Relaxed structures from a DFT study of interstitial Cl in amorphous In-Ga-Zn oxide (In:Ga:Zn = 1:4:1)

They can include metastable forms and reference structures, such as a clean host or a free molecule. Learned potentials proposed many of the starting structures, and made any amorphous part.

A periodic cell (ClGa48In12O102Zn12, charge -1), relaxed in r2SCAN:
175
Lattice="12.9534 0 0 0 12.9534 0 0 0 12.9534" pbc="T T T"
O 12.18 5.207 0.026
O 4.709 5.477 0.122
Ga 0.256 10.111 0.345
O 1.663 8.944 0.395
O 8.82 9.155 0.564
O 9.907 6.551 0.766
Cl 4.659 1.103 0.897
O 2.628 3.447 0.925
Ga 2.849 5.361 1.095
O 7.339 6.506 1.415
Zn 10.569 8.312 1.361
O 1.328 0.262 1.502
In 7.139 1.734 1.488
Zn 7.321 10.032 1.509
Ga 9.644 12.511 1.571
O 6.205 3.609 1.679
O 10.201 3.752 1.689
Zn 5.461 6.663 1.728
O 9.166 1.341 1.771
In 2.924 11.897 1.781
In 12.353 4.677 1.978
Zn 2.845 8.601 1.989
O 12.661 2.65 2.141
O 3.592 6.765 2.127
O 0.573 10.799 2.077
O 11.326 0.121 2.152
O 8.274 11.573 2.339
Ga 10.873 2.045 2.438
O 1.359 5.345 2.369
In 1.764 2.092 2.463
O 3.726 10.207 2.486
In 9.189 5.454 2.591
O 6.363 8.997 2.871
Ga 12.855 12.411 2.92
O 11.223 8.873 3.026
O 3.379 0.511 3.25
O 1.537 8.096 3.342
O 6.593 0.829 3.369
Zn 6.136 4.37 3.442
O 11.251 5.646 3.449
O 8.911 7.324 3.584
In 0.111 9.449 3.744
Ga 1.861 6.377 3.802
Ga 4.898 1.335 3.892
O 8.028 4.197 3.941
Ga 7.143 7.671 3.865
Zn 4.919 9.886 3.947
Ga 7.669 12.334 3.906
O 0.841 0.596 4.024
O 4.681 3.164 4.022
O 5.872 6.301 3.977
O 11.064 2.136 4.29
O 1.67 3.143 4.281
Ga 10.047 8.53 4.387
O 12.258 11.336 4.392
Zn 0.019 2.175 4.825
O 3.245 5.604 4.802
O 6.572 11.192 4.852
O 9.119 12.793 4.933
Ga 3.21 3.766 4.979
O 9.22 10.031 5.01
Zn 2.544 12.828 4.955
Ga 11.828 6.072 5.115
O 4.038 8.428 5.147
O 0.716 6.241 5.346
O 3.61 11.097 5.272
Ga 4.619 6.709 5.369
O 4.447 0.845 5.644
Ga 10.115 1.301 5.58
O 11.191 7.753 5.627
O 7.257 8.182 5.671
O 1.035 9.685 5.732
Ga 8.07 3.879 5.754
Ga 2.872 9.565 6.043
Ga 7.527 9.976 6.06
Ga 0.106 11.298 6.069
Ga 10.001 11.434 6.073
O 11.386 4.895 6.434
In 5.208 11.935 6.412
O 9.214 2.571 6.516
O 8.518 5.488 6.524
O 1.391 12.526 6.525
O 6.636 2.998 6.566
O 3.556 3.277 6.711
O 10.849 0.09 6.788
O 12.71 2.118 6.758
Ga 5.083 2.076 6.931
O 5.434 6.071 6.902
O 11.534 10.608 6.857
Ga 1.313 6.181 7.13
O 5.93 10.086 7.114
O 8.669 10.876 7.309
In 7.241 6.92 7.362
O 6.399 0.46 7.472
In 11.699 8.717 7.504
Ga 12.294 3.715 7.568
Ga 0.721 0.8 7.699
O 1.046 4.437 7.693
O 3.011 6.502 7.653
In 10.045 5.638 7.946
O 2.92 9.415 7.889
In 7.907 1.824 8.057
O 0.174 7.301 8.077
Ga 2.438 3.308 8.223
O 4.261 12.017 8.291
O 10.163 7.703 8.397
Ga 4.521 5.489 8.47
Ga 10.996 0.191 8.721
O 4.453 1.747 8.675
O 12.793 12.5 8.713
O 7.285 8.479 8.794
O 1.54 1.876 8.905
Ga 6.149 9.912 8.906
O 9.117 0.224 8.959
O 6.017 4.31 9.031
O 11.326 4.388 8.999
Zn 3.32 7.871 9.043
Ga 3.308 10.723 9.079
Ga 8.568 11.414 9.08
Ga 5.547 0.129 9.214
O 8.306 6.176 9.168
O 8.667 3.395 9.284
O 11.486 1.873 9.411
O 3.487 4.208 9.381
O 12.454 9.546 9.565
O 6.805 11.514 9.597
Ga 8.866 8.041 9.728
O 4.745 6.763 9.83
Ga 4.984 3.023 9.879
Ga 0.197 7.871 9.868
O 6.677 1.607 9.961
Ga 7.556 4.722 9.974
Ga 10.327 3.18 10.095
O 4.704 9.724 10.09
O 9.116 9.942 10.127
O 2.023 11.467 10.12
Ga 12.939 11.262 10.158
O 1.929 8.098 10.392
O 11.039 11.959 10.366
Zn 0.311 2.084 10.495
O 12.398 6.547 10.896
O 4.727 12.822 10.891
O 1.263 3.68 11.226
Ga 2.938 12.546 11.327
O 9.543 1.721 11.447
O 9.982 4.478 11.436
O 9.497 7.466 11.405
Ga 7.698 1.423 11.451
Ga 10.754 0.316 11.65
O 6.758 5.209 11.559
Ga 5.366 6.555 11.571
O 2.092 1.179 11.703
O 4.589 3.084 11.683
Ga 0.57 5.283 11.755
O 6.706 7.931 11.829
Ga 5.412 9.317 11.839
In 10.029 10.096 11.94
O 12.17 1.392 12.01
Ga 10.765 6.094 12.011
O 0.262 11.468 12.046
Ga 2.757 2.895 12.104
Ga 2.421 7.869 12.117
O 4.217 8.032 12.364
O 2.034 6.102 12.518
Ga 5.502 12.268 12.496
O 7.511 2.898 12.584
O 7.145 0.221 12.731
Zn 0.523 0.342 12.794
Ga 5.923 4.03 12.835
O 3.574 11.603 12.783
O 9.997 12.015 12.81
Zn 9.453 3.344 12.916
O 11.635 9.239 12.936
O 6.142 10.582 12.906
Ga 8.208 7.426 12.951

A periodic cell (ClGa48In12O102Zn12, charge -1), relaxed in HSE06:
175
Lattice="12.9534 0 0 0 12.9534 0 0 0 12.9534" pbc="T T T"
Ga 8.209 7.42 0.005
O 12.189 5.239 0.051
O 4.711 5.475 0.12
Ga 0.247 10.109 0.331
O 1.651 8.942 0.38
O 8.815 9.152 0.562
O 9.905 6.553 0.776
Cl 4.662 1.115 0.89
O 2.62 3.448 0.93
Ga 2.837 5.363 1.102
O 7.338 6.51 1.419
Zn 10.573 8.318 1.365
O 1.341 0.259 1.499
In 7.138 1.731 1.481
Zn 7.324 10.043 1.512
Ga 9.648 12.528 1.567
O 6.206 3.599 1.672
O 10.198 3.757 1.702
Zn 5.454 6.662 1.712
O 9.163 1.352 1.767
In 2.958 11.932 1.778
In 12.354 4.68 1.986
Zn 2.82 8.609 1.984
O 3.584 6.77 2.113
O 0.534 10.799 2.057
O 11.322 0.135 2.162
O 12.657 2.662 2.159
O 8.289 11.585 2.341
O 1.355 5.343 2.379
In 1.752 2.088 2.459
Ga 10.87 2.054 2.453
O 3.686 10.225 2.5
In 9.205 5.46 2.604
O 6.37 9.012 2.885
Ga 12.852 12.41 2.91
O 11.236 8.841 3.044
O 3.396 0.519 3.247
O 1.518 8.089 3.334
O 6.597 0.824 3.356
Zn 6.153 4.368 3.436
O 11.257 5.642 3.453
O 8.908 7.324 3.589
In 0.117 9.462 3.723
Ga 1.852 6.38 3.805
Ga 4.912 1.34 3.893
Ga 7.141 7.675 3.867
Zn 4.905 9.884 3.939
Ga 7.681 12.339 3.908
O 0.852 0.586 4.007
O 4.7 3.165 4.036
O 8.037 4.215 3.956
O 5.87 6.308 3.975
O 11.063 2.123 4.301
O 1.689 3.124 4.272
Ga 10.048 8.524 4.395
O 12.271 11.334 4.38
Zn 0.026 2.156 4.822
O 3.241 5.605 4.798
O 6.593 11.205 4.864
O 9.126 12.787 4.943
Ga 3.218 3.765 4.969
O 9.234 10.029 5.016
Zn 2.561 12.832 4.959
Ga 11.824 6.08 5.117
O 4.037 8.428 5.149
O 0.709 6.246 5.348
O 3.634 11.105 5.287
Ga 4.616 6.71 5.36
O 4.472 0.841 5.641
Ga 10.115 1.291 5.59
O 11.166 7.741 5.65
O 7.273 8.184 5.674
O 1.063 9.703 5.698
Ga 8.068 3.875 5.764
Ga 2.886 9.575 6.046
Ga 7.541 9.979 6.058
Ga 0.118 11.291 6.051
Ga 10.01 11.428 6.081
O 11.374 4.905 6.428
In 5.231 11.937 6.416
O 9.198 2.553 6.516
O 8.504 5.481 6.542
O 1.374 12.54 6.515
O 6.635 2.998 6.578
O 3.542 3.261 6.699
O 10.853 0.082 6.795
O 12.704 2.123 6.757
O 11.553 10.593 6.839
Ga 5.082 2.076 6.931
O 5.421 6.103 6.91
Ga 1.298 6.186 7.131
O 5.954 10.095 7.114
O 8.694 10.856 7.319
In 7.236 6.926 7.358
O 6.409 0.461 7.476
In 11.681 8.718 7.515
Ga 12.278 3.722 7.552
Ga 0.711 0.803 7.698
O 1.026 4.444 7.687
O 2.993 6.494 7.659
In 10.039 5.652 7.936
O 2.937 9.424 7.889
In 7.905 1.818 8.064
O 0.168 7.315 8.074
Ga 2.421 3.317 8.203
O 4.286 12.008 8.289
O 10.172 7.694 8.42
Ga 4.509 5.497 8.471
Ga 10.996 0.199 8.727
O 4.463 1.742 8.67
O 12.795 12.51 8.724
O 7.292 8.472 8.798
O 9.12 0.219 8.947
O 1.531 1.887 8.89
Ga 6.166 9.913 8.903
O 5.993 4.311 9.025
O 11.29 4.377 8.969
Zn 3.298 7.866 9.041
Ga 3.329 10.725 9.081
Ga 8.584 11.408 9.084
Ga 5.56 0.128 9.211
O 8.3 6.169 9.156
O 8.645 3.381 9.306
O 11.478 1.875 9.426
O 3.476 4.202 9.36
O 12.461 9.544 9.561
O 6.824 11.509 9.59
Ga 8.865 8.031 9.738
O 4.726 6.758 9.836
Ga 4.962 3.026 9.871
Ga 0.186 7.865 9.869
O 6.678 1.599 9.964
Ga 7.533 4.723 9.952
Ga 10.315 3.183 10.092
O 4.725 9.727 10.086
O 9.122 9.935 10.145
Ga 12.937 11.259 10.149
O 2.043 11.467 10.118
O 1.914 8.081 10.396
O 11.036 11.966 10.358
Zn 0.31 2.089 10.498
O 12.394 6.538 10.897
O 4.738 12.808 10.884
O 1.255 3.684 11.244
Ga 2.952 12.55 11.319
O 9.538 1.709 11.449
O 9.477 7.433 11.411
Ga 7.696 1.428 11.452
O 10.024 4.456 11.454
O 6.742 5.193 11.541
Ga 10.757 0.318 11.642
Ga 5.362 6.548 11.568
O 2.103 1.177 11.7
O 4.575 3.09 11.674
Ga 0.565 5.288 11.768
O 6.698 7.918 11.84
Ga 5.418 9.307 11.832
O 12.179 1.372 12.011
Ga 10.762 6.086 12.024
In 10.008 10.107 11.96
O 0.268 11.457 12.028
Ga 2.748 2.896 12.112
Ga 2.42 7.865 12.115
O 4.213 8.034 12.352
O 2.031 6.103 12.525
Ga 5.508 12.265 12.489
O 7.51 2.896 12.587
O 7.136 0.229 12.732
Zn 0.54 0.323 12.782
Ga 5.918 4.025 12.829
O 3.585 11.63 12.789
O 10.004 12.021 12.811
Zn 9.455 3.332 12.922
O 11.617 9.254 12.932
O 6.134 10.577 12.9
